Relaxed structures: In0.25Ga0.75As/GaAs0.9375Sb0.0625 on GaAs(001)

Each layer is strained to the substrate's lattice, and an alloy is one quasirandom cell.

A superlattice of the two layers (As47Ga41In7Sb), relaxed in r2SCAN:
96
Lattice="7.9917 0 0 0 7.9917 0 0 0 34.7022" pbc="T T T"
Ga 4.051 0.003 0.705
Ga 4.04 3.993 0.703
Ga 7.946 4.003 0.708
In 7.949 7.976 0.726
As 1.997 4 2.027
As 2.105 7.988 2.12
As 5.991 3.992 2.217
As 5.902 0.007 2.308
In 2.012 2.024 3.689
Ga 5.977 2.018 3.711
In 2.016 5.969 3.696
Ga 5.972 5.977 3.677
As 4.082 2.01 5.241
As 7.905 1.999 5.215
As 4.104 5.98 5.215
As 7.883 5.992 5.182
Ga 4.043 4.009 6.624
Ga 7.939 4.012 6.616
Ga 4.045 7.977 6.623
Ga 7.942 7.975 6.615
As 2.006 4.08 7.952
As 1.997 7.904 7.972
As 5.995 0.003 8.102
As 5.98 3.996 8.083
In 2.02 2.008 9.504
Ga 5.98 2.013 9.501
Ga 2.021 5.978 9.48
Ga 5.984 5.982 9.493
As 7.986 5.911 10.865
As 4.109 1.994 11.046
As 7.886 2.087 10.966
As 4.018 5.996 10.95
Ga 4.048 4.017 12.415
Ga 7.93 4.025 12.408
Ga 4.062 7.97 12.428
In 7.932 7.966 12.432
As 1.99 4.002 13.714
As 2.099 7.99 13.817
As 5.989 4.024 13.939
As 5.901 7.973 14.04
In 2.009 2.03 15.382
Ga 5.972 2.025 15.398
In 2.012 5.966 15.391
Ga 5.968 5.974 15.439
As 4.08 2.023 16.933
As 7.898 2.003 16.899
As 4.072 5.972 16.95
As 7.905 5.99 16.912
Ga 4.026 0.002 18.316
Ga 7.95 0.002 18.314
Ga 7.949 3.995 18.323
Ga 4.026 3.995 18.359
As 1.994 0 19.693
As 1.987 3.997 19.709
As 5.995 3.998 19.786
As 5.987 7.99 19.768
Ga 2.003 1.995 21.116
Ga 1.994 5.997 21.129
Ga 5.984 1.995 21.169
Ga 5.993 5.997 21.181
As 0.011 1.996 22.526
As 3.982 1.997 22.571
As 0.011 5.996 22.569
As 3.981 5.995 22.573
Ga 0.005 0.025 23.95
Ga 3.989 0 23.992
Ga 0.005 3.971 23.951
Ga 3.989 3.996 23.992
As 1.975 0.02 25.384
As 6.016 0.02 25.375
As 1.976 3.975 25.388
As 6.014 3.976 25.38
Ga 1.992 1.994 26.836
Ga 6.001 1.994 26.835
Ga 1.905 5.997 26.75
Ga 6.086 5.997 26.751
As 3.993 1.983 28.25
Sb 3.992 6.004 28.247
As 0.004 1.996 28.263
As 0.003 5.996 28.258
Ga 0.007 0.003 29.689
Ga 3.99 3.904 29.724
Ga 0.008 3.993 29.681
Ga 3.99 0.087 29.772
As 6.013 0.018 31.131
As 2.003 3.977 31.125
As 5.992 3.977 31.09
As 1.981 0.017 31.165
Ga 6.004 2.016 32.532
Ga 5.979 5.976 32.497
Ga 1.996 2.015 32.582
Ga 2.024 5.975 32.55
As 7.97 2.083 33.938
As 7.97 5.903 33.892
As 4.028 1.999 33.977
As 4.033 5.993 33.979
